Relaxed surfaces of ZnCd3Te2Se2 (Pmn21)

Miller indices refer to the conventional cell with roughly a = 8.8 Å, b = 7.6 Å, c = 7.2 Å. A slab's termination, or an adsorbate's site, needn't be the most stable one. Unless it was free, the lattice is the bulk crystal's, which may come from another functional.

A (230) slab with O added as an adsorbate (24 Cd, 1 O, 16 Se, 16 Te and 8 Zn atoms), relaxed in r2SCAN+rVV10 with the first 32 atoms held:
65
Lattice="7.2054 0 0 0 30.2201 0 0 0 21.1425" pbc="T T F"
Te 1.163 3.335 5.655
Te 4.503 23.232 5.661
Te 4.784 8.14 5.796
Te 0.937 18.617 5.813
Se 4.51 0.551 5.952
Se 0.953 10.525 6.002
Se 4.54 15.463 5.973
Se 0.901 25.841 5.956
Cd 6.946 1.159 6.539
Zn 3.453 2.59 6.538
Cd 6.932 16.251 6.505
Cd 3.418 17.709 6.572
Cd 3.427 10.354 6.708
Cd 7.027 23.607 6.702
Cd 3.34 25.493 6.714
Zn 7.138 8.52 6.759
Cd 0.042 11.876 8.045
Te 4.606 4.301 8.139
Cd 0.266 4.398 8.083
Cd 3.672 6.979 8.063
Zn 3.865 14.43 8.055
Te 1.182 14.462 8.072
Cd 3.62 22.119 8.054
Cd 0.037 26.996 8.126
Te 4.767 19.54 8.211
Zn 0.25 19.554 8.158
Cd 3.84 29.613 8.217
Se 0.986 6.986 8.298
Se 4.59 12.056 8.314
Se 0.955 21.933 8.386
Se 4.576 27.016 8.448
Te 0.989 29.666 8.354
Te 4.571 15.772 10.195
Se 0.956 18.396 10.223
Se 1.004 3.064 10.333
Se 4.67 8.102 10.31
Se 4.563 23.403 10.251
Cd 0.258 15.798 10.362
Te 1.17 25.8 10.433
Cd 3.782 10.626 10.508
Zn 3.855 25.788 10.484
Zn 0.272 0.698 10.589
Te 4.793 0.652 10.566
Cd 3.662 3.251 10.606
Cd 0.18 8.259 10.568
Te 0.935 10.977 10.562
Cd 3.593 18.475 10.589
Cd 0.025 23.23 10.587
O 4.229 14.391 11.549
Cd 7.067 4.811 11.923
Zn 3.598 6.607 11.864
Cd 6.929 19.897 11.982
Cd 3.419 21.805 11.986
Cd 7.023 27.635 12.076
Cd 3.341 29.09 12.136
Cd 2.38 13.124 12.277
Zn 5.733 13.485 12.433
Se 4.599 4.595 12.638
Se 0.948 29.872 12.67
Te 1.245 7.012 12.817
Se 0.468 14.788 12.755
Se 4.493 19.566 12.754
Te 4.544 26.714 12.828
Te 0.89 22.162 13.015
Te 4.414 11.457 13.162

A (230) slab with O added as an adsorbate (24 Cd, 1 O, 16 Se, 16 Te and 8 Zn atoms), relaxed in r2SCAN+rVV10 with the first 32 atoms held:
65
Lattice="7.2054 0 0 0 30.2201 0 0 0 21.1425" pbc="T T F"
Te 1.163 3.335 5.655
Te 4.503 23.232 5.661
Te 4.784 8.14 5.796
Te 0.937 18.617 5.813
Se 4.51 0.551 5.952
Se 0.953 10.525 6.002
Se 4.54 15.463 5.973
Se 0.901 25.841 5.956
Cd 6.946 1.159 6.539
Zn 3.453 2.59 6.538
Cd 6.932 16.251 6.505
Cd 3.418 17.709 6.572
Cd 3.427 10.354 6.708
Cd 7.027 23.607 6.702
Cd 3.34 25.493 6.714
Zn 7.138 8.52 6.759
Cd 0.042 11.876 8.045
Te 4.606 4.301 8.139
Cd 0.266 4.398 8.083
Cd 3.672 6.979 8.063
Zn 3.865 14.43 8.055
Te 1.182 14.462 8.072
Cd 3.62 22.119 8.054
Cd 0.037 26.996 8.126
Te 4.767 19.54 8.211
Zn 0.25 19.554 8.158
Cd 3.84 29.613 8.217
Se 0.986 6.986 8.298
Se 4.59 12.056 8.314
Se 0.955 21.933 8.386
Se 4.576 27.016 8.448
Te 0.989 29.666 8.354
Se 0.975 18.313 10.194
Se 1.008 3.056 10.33
Se 4.563 8.188 10.259
Te 4.592 15.662 10.292
Se 4.559 23.398 10.258
Cd 0.238 15.714 10.43
Te 1.167 25.789 10.43
Cd 0.006 8.137 10.548
Te 1.001 10.796 10.51
Cd 3.643 18.33 10.518
Zn 3.854 25.774 10.486
Zn 0.259 0.674 10.591
Te 4.783 0.665 10.571
Cd 3.671 3.268 10.601
Cd 3.853 10.749 10.584
Cd 0.018 23.208 10.59
Cd 7.072 4.739 11.927
Cd 6.946 19.831 11.93
Cd 3.429 21.723 11.945
Zn 3.807 6.768 12.036
Zn 7.054 12.507 12.112
Cd 3.353 13.953 12.122
Cd 7.029 27.618 12.072
Cd 3.337 29.086 12.138
Se 4.554 4.624 12.65
Se 0.91 14.55 12.689
Se 4.506 19.488 12.688
Se 0.943 29.867 12.672
Te 4.544 26.72 12.827
O 2.477 7.627 13
Te 4.767 11.775 13.011
Te 0.902 22.097 12.982
Te 0.62 7.132 13.1

A (230) slab (24 Cd, 16 Se, 16 Te and 8 Zn atoms), relaxed in r2SCAN+rVV10 with the first 32 atoms held:
64
Lattice="7.2054 0 0 0 30.2201 0 0 0 21.1425" pbc="T T F"
Te 1.163 3.335 5.655
Te 4.503 23.232 5.661
Te 4.784 8.14 5.796
Te 0.937 18.617 5.813
Se 4.51 0.551 5.952
Se 0.953 10.525 6.002
Se 4.54 15.463 5.973
Se 0.901 25.841 5.956
Cd 6.946 1.159 6.539
Zn 3.453 2.59 6.538
Cd 6.932 16.251 6.505
Cd 3.418 17.709 6.572
Cd 3.427 10.354 6.708
Cd 7.027 23.607 6.702
Cd 3.34 25.493 6.714
Zn 7.138 8.52 6.759
Cd 0.042 11.876 8.045
Te 4.606 4.301 8.139
Cd 0.266 4.398 8.083
Cd 3.672 6.979 8.063
Zn 3.865 14.43 8.055
Te 1.182 14.462 8.072
Cd 3.62 22.119 8.054
Cd 0.037 26.996 8.126
Te 4.767 19.54 8.211
Zn 0.25 19.554 8.158
Cd 3.84 29.613 8.217
Se 0.986 6.986 8.298
Se 4.59 12.056 8.314
Se 0.955 21.933 8.386
Se 4.576 27.016 8.448
Te 0.989 29.666 8.354
Se 0.976 18.317 10.194
Se 0.985 3.058 10.331
Se 4.585 8.126 10.347
Te 4.589 15.661 10.292
Se 4.559 23.397 10.257
Cd 0.237 15.722 10.425
Te 1.167 25.788 10.43
Te 0.996 10.813 10.511
Cd 3.644 18.332 10.517
Zn 3.854 25.775 10.485
Zn 0.264 0.682 10.587
Te 4.785 0.652 10.57
Cd 3.641 3.235 10.596
Cd 0.064 8.129 10.58
Cd 3.86 10.717 10.559
Cd 0.018 23.209 10.589
Cd 7.024 4.758 11.94
Zn 3.526 6.592 11.88
Cd 6.945 19.838 11.93
Cd 3.428 21.726 11.947
Zn 7.047 12.524 12.107
Cd 3.333 13.953 12.109
Cd 7.034 27.615 12.081
Cd 3.337 29.088 12.15
Se 4.548 4.59 12.64
Se 0.897 14.567 12.693
Se 4.505 19.489 12.687
Se 0.94 29.868 12.669
Te 1.175 6.972 12.847
Te 4.545 26.717 12.827
Te 4.756 11.777 12.985
Te 0.902 22.101 12.982

A (230) slab with S added as an adsorbate (24 Cd, 1 S, 16 Se, 16 Te and 8 Zn atoms), relaxed in r2SCAN+rVV10 with the first 32 atoms held:
65
Lattice="7.2054 0 0 0 30.2201 0 0 0 21.1425" pbc="T T F"
Te 1.163 3.335 5.655
Te 4.503 23.232 5.661
Te 4.784 8.14 5.796
Te 0.937 18.617 5.813
Se 4.51 0.551 5.952
Se 0.953 10.525 6.002
Se 4.54 15.463 5.973
Se 0.901 25.841 5.956
Cd 6.946 1.159 6.539
Zn 3.453 2.59 6.538
Cd 6.932 16.251 6.505
Cd 3.418 17.709 6.572
Cd 3.427 10.354 6.708
Cd 7.027 23.607 6.702
Cd 3.34 25.493 6.714
Zn 7.138 8.52 6.759
Cd 0.042 11.876 8.045
Te 4.606 4.301 8.139
Cd 0.266 4.398 8.083
Cd 3.672 6.979 8.063
Zn 3.865 14.43 8.055
Te 1.182 14.462 8.072
Cd 3.62 22.119 8.054
Cd 0.037 26.996 8.126
Te 4.767 19.54 8.211
Zn 0.25 19.554 8.158
Cd 3.84 29.613 8.217
Se 0.986 6.986 8.298
Se 4.59 12.056 8.314
Se 0.955 21.933 8.386
Se 4.576 27.016 8.448
Te 0.989 29.666 8.354
Se 0.977 18.313 10.192
Se 0.934 3.047 10.344
Se 4.584 8.162 10.308
Te 4.594 15.661 10.29
Se 4.555 23.401 10.257
Cd 0.239 15.716 10.43
Te 1.158 25.788 10.431
Cd 0.08 8.217 10.488
Te 1.045 10.851 10.525
Cd 3.644 18.328 10.517
Zn 3.845 25.776 10.485
Zn 0.219 0.658 10.58
Te 4.743 0.705 10.568
Cd 3.59 3.322 10.591
Cd 3.928 10.747 10.595
Cd 0.014 23.205 10.587
Cd 6.946 19.829 11.928
Cd 3.426 21.72 11.94
Cd 6.841 4.553 12.002
Zn 7.06 12.527 12.144
Cd 3.359 13.964 12.138
Cd 7.014 27.614 12.071
Cd 3.316 29.101 12.12
Zn 4.739 6.96 12.403
Se 4.354 4.619 12.716
Se 0.914 14.576 12.7
Se 4.506 19.488 12.685
Se 0.916 29.868 12.664
Te 4.523 26.737 12.822
Te 0.864 6.917 12.872
Te 4.773 11.791 13.033
Te 0.901 22.095 12.978
S 6.12 7.925 13.905

A (230) slab with S added as an adsorbate (24 Cd, 1 S, 16 Se, 16 Te and 8 Zn atoms), relaxed in r2SCAN+rVV10 with the first 32 atoms held:
65
Lattice="7.2054 0 0 0 30.2201 0 0 0 21.1425" pbc="T T F"
Te 1.163 3.335 5.655
Te 4.503 23.232 5.661
Te 4.784 8.14 5.796
Te 0.937 18.617 5.813
Se 4.51 0.551 5.952
Se 0.953 10.525 6.002
Se 4.54 15.463 5.973
Se 0.901 25.841 5.956
Cd 6.946 1.159 6.539
Zn 3.453 2.59 6.538
Cd 6.932 16.251 6.505
Cd 3.418 17.709 6.572
Cd 3.427 10.354 6.708
Cd 7.027 23.607 6.702
Cd 3.34 25.493 6.714
Zn 7.138 8.52 6.759
Cd 0.042 11.876 8.045
Te 4.606 4.301 8.139
Cd 0.266 4.398 8.083
Cd 3.672 6.979 8.063
Zn 3.865 14.43 8.055
Te 1.182 14.462 8.072
Cd 3.62 22.119 8.054
Cd 0.037 26.996 8.126
Te 4.767 19.54 8.211
Zn 0.25 19.554 8.158
Cd 3.84 29.613 8.217
Se 0.986 6.986 8.298
Se 4.59 12.056 8.314
Se 0.955 21.933 8.386
Se 4.576 27.016 8.448
Te 0.989 29.666 8.354
Se 1.045 18.348 10.181
Se 0.976 3.063 10.337
Se 4.526 8.138 10.316
Te 4.738 15.609 10.265
Se 4.573 23.389 10.258
Te 1.171 25.787 10.429
Cd 3.727 10.742 10.465
Cd 0.39 15.751 10.46
Cd 3.719 18.269 10.526
Zn 3.858 25.766 10.484
Zn 0.257 0.682 10.585
Te 4.779 0.656 10.571
Cd 3.634 3.24 10.596
Cd 7.199 8.124 10.571
Te 0.808 10.87 10.585
Cd 0.033 23.203 10.597
Cd 7.003 4.766 11.934
Zn 3.495 6.608 11.867
Cd 6.995 19.822 11.944
Cd 3.461 21.691 11.939
Cd 7.024 27.617 12.067
Cd 3.328 29.076 12.132
Zn 0.194 12.72 12.298
Cd 3.68 14.009 12.286
Se 4.525 4.613 12.636
Se 1.256 14.795 12.742
Se 4.554 19.462 12.686
Se 0.937 29.867 12.665
Te 1.144 6.996 12.835
Te 4.543 26.713 12.826
Te 0.942 22.095 12.984
Te 3.873 11.168 13.201
S 5.584 12.887 13.652

A (230) slab with S added as an adsorbate (24 Cd, 1 S, 16 Se, 16 Te and 8 Zn atoms), relaxed in r2SCAN+rVV10 with the first 32 atoms held:
65
Lattice="7.2054 0 0 0 30.2201 0 0 0 21.1425" pbc="T T F"
Te 1.163 3.335 5.655
Te 4.503 23.232 5.661
Te 4.784 8.14 5.796
Te 0.937 18.617 5.813
Se 4.51 0.551 5.952
Se 0.953 10.525 6.002
Se 4.54 15.463 5.973
Se 0.901 25.841 5.956
Cd 6.946 1.159 6.539
Zn 3.453 2.59 6.538
Cd 6.932 16.251 6.505
Cd 3.418 17.709 6.572
Cd 3.427 10.354 6.708
Cd 7.027 23.607 6.702
Cd 3.34 25.493 6.714
Zn 7.138 8.52 6.759
Cd 0.042 11.876 8.045
Te 4.606 4.301 8.139
Cd 0.266 4.398 8.083
Cd 3.672 6.979 8.063
Zn 3.865 14.43 8.055
Te 1.182 14.462 8.072
Cd 3.62 22.119 8.054
Cd 0.037 26.996 8.126
Te 4.767 19.54 8.211
Zn 0.25 19.554 8.158
Cd 3.84 29.613 8.217
Se 0.986 6.986 8.298
Se 4.59 12.056 8.314
Se 0.955 21.933 8.386
Se 4.576 27.016 8.448
Te 0.989 29.666 8.354
Se 1.033 18.338 10.181
Se 0.979 3.059 10.333
Se 4.55 8.121 10.344
Te 4.707 15.604 10.275
Se 4.571 23.388 10.259
Cd 3.738 10.682 10.443
Te 1.171 25.786 10.429
Cd 0.358 15.74 10.46
Cd 3.706 18.269 10.523
Zn 3.858 25.765 10.485
Zn 0.259 0.68 10.586
Te 4.782 0.65 10.571
Cd 3.635 3.233 10.597
Cd 0.028 8.115 10.584
Te 0.828 10.854 10.554
Cd 0.031 23.202 10.596
Cd 7.01 4.753 11.943
Zn 3.498 6.591 11.887
Cd 6.987 19.82 11.939
Cd 3.457 21.691 11.941
Cd 7.028 27.616 12.069
Cd 3.33 29.073 12.135
Zn 0.208 12.671 12.313
Cd 3.585 14.042 12.278
Se 4.532 4.593 12.64
Se 4.546 19.459 12.684
Se 0.94 29.866 12.667
S 3.557 11.451 12.817
Se 1.162 14.804 12.768
Te 4.545 26.711 12.827
Te 1.149 6.977 12.852
Te 0.937 22.091 12.983
Te 5.432 12.595 13.951

A (230) slab with S added as an adsorbate (24 Cd, 1 S, 16 Se, 16 Te and 8 Zn atoms), relaxed in r2SCAN+rVV10 with the first 32 atoms held:
65
Lattice="7.2054 0 0 0 30.2201 0 0 0 21.1425" pbc="T T F"
Te 1.163 3.335 5.655
Te 4.503 23.232 5.661
Te 4.784 8.14 5.796
Te 0.937 18.617 5.813
Se 4.51 0.551 5.952
Se 0.953 10.525 6.002
Se 4.54 15.463 5.973
Se 0.901 25.841 5.956
Cd 6.946 1.159 6.539
Zn 3.453 2.59 6.538
Cd 6.932 16.251 6.505
Cd 3.418 17.709 6.572
Cd 3.427 10.354 6.708
Cd 7.027 23.607 6.702
Cd 3.34 25.493 6.714
Zn 7.138 8.52 6.759
Cd 0.042 11.876 8.045
Te 4.606 4.301 8.139
Cd 0.266 4.398 8.083
Cd 3.672 6.979 8.063
Zn 3.865 14.43 8.055
Te 1.182 14.462 8.072
Cd 3.62 22.119 8.054
Cd 0.037 26.996 8.126
Te 4.767 19.54 8.211
Zn 0.25 19.554 8.158
Cd 3.84 29.613 8.217
Se 0.986 6.986 8.298
Se 4.59 12.056 8.314
Se 0.955 21.933 8.386
Se 4.576 27.016 8.448
Te 0.989 29.666 8.354
Se 0.966 18.359 10.203
Se 1.001 3.065 10.333
Se 4.645 8.106 10.316
Te 4.479 15.633 10.338
Cd 0.174 15.802 10.299
Se 4.558 23.395 10.257
Te 1.167 25.791 10.431
Te 1.088 10.887 10.485
Cd 3.635 18.357 10.531
Zn 3.853 25.778 10.485
Zn 0.27 0.694 10.587
Te 4.792 0.654 10.567
Cd 3.658 3.246 10.605
Cd 0.131 8.207 10.577
Cd 3.944 10.694 10.599
Cd 0.019 23.216 10.589
Cd 7.058 4.792 11.934
Zn 3.579 6.605 11.873
Cd 6.928 19.854 11.961
Cd 3.419 21.741 11.953
Cd 7.026 27.63 12.069
Cd 3.339 29.086 12.135
Zn 7.194 12.386 12.319
Cd 3.795 13.798 12.312
Se 4.586 4.597 12.641
S 7.099 14.771 12.563
Se 4.489 19.499 12.705
Se 0.947 29.872 12.667
Te 1.224 7.004 12.831
Te 4.546 26.717 12.825
Te 0.896 22.117 12.994
Te 4.935 11.419 13.111
Se 1.575 13.751 13.717

A (230) slab (24 Cd, 16 Se, 16 Te and 8 Zn atoms), relaxed in r2SCAN+rVV10 with the first 32 atoms held:
64
Lattice="7.2054 0 0 0 30.2201 0 0 0 21.1425" pbc="T T F"
Te 1.163 3.335 5.655
Te 4.503 23.232 5.661
Te 4.784 8.14 5.796
Te 0.937 18.617 5.813
Se 4.51 0.551 5.952
Se 0.953 10.525 6.002
Se 4.54 15.463 5.973
Se 0.901 25.841 5.956
Cd 6.946 1.159 6.539
Zn 3.453 2.59 6.538
Cd 6.932 16.251 6.505
Cd 3.418 17.709 6.572
Cd 3.427 10.354 6.708
Cd 7.027 23.607 6.702
Cd 3.34 25.493 6.714
Zn 7.138 8.52 6.759
Cd 0.042 11.876 8.045
Te 4.606 4.301 8.139
Cd 0.266 4.398 8.083
Cd 3.672 6.979 8.063
Zn 3.865 14.43 8.055
Te 1.182 14.462 8.072
Cd 3.62 22.119 8.054
Cd 0.037 26.996 8.126
Te 4.767 19.54 8.211
Zn 0.25 19.554 8.158
Cd 3.84 29.613 8.217
Se 0.986 6.986 8.298
Se 4.59 12.056 8.314
Se 0.955 21.933 8.386
Se 4.576 27.016 8.448
Te 0.989 29.666 8.354
Se 0.977 18.32 10.196
Se 0.956 3.012 10.322
Se 4.562 8.19 10.293
Te 4.601 15.67 10.285
Se 4.557 23.399 10.258
Cd 0.248 15.724 10.427
Te 1.162 25.787 10.43
Cd 0.117 8.223 10.495
Te 1.053 10.874 10.518
Cd 3.645 18.338 10.519
Zn 3.848 25.777 10.485
Zn 0.226 0.637 10.589
Te 4.754 0.678 10.568
Cd 3.604 3.294 10.588
Cd 3.924 10.768 10.6
Cd 0.016 23.207 10.589
Cd 6.945 19.838 11.934
Cd 3.427 21.727 11.945
Cd 6.958 4.478 12.06
Zn 7.074 12.551 12.129
Cd 3.359 13.988 12.132
Cd 7.014 27.601 12.08
Cd 3.323 29.091 12.129
Zn 5.043 6.739 12.157
Se 4.397 4.518 12.723
Se 0.921 14.596 12.706
Se 4.506 19.491 12.691
Se 0.921 29.853 12.674
Te 4.523 26.72 12.829
Te 0.319 7.032 13.001
Te 4.789 11.818 13.032
Te 0.902 22.102 12.984
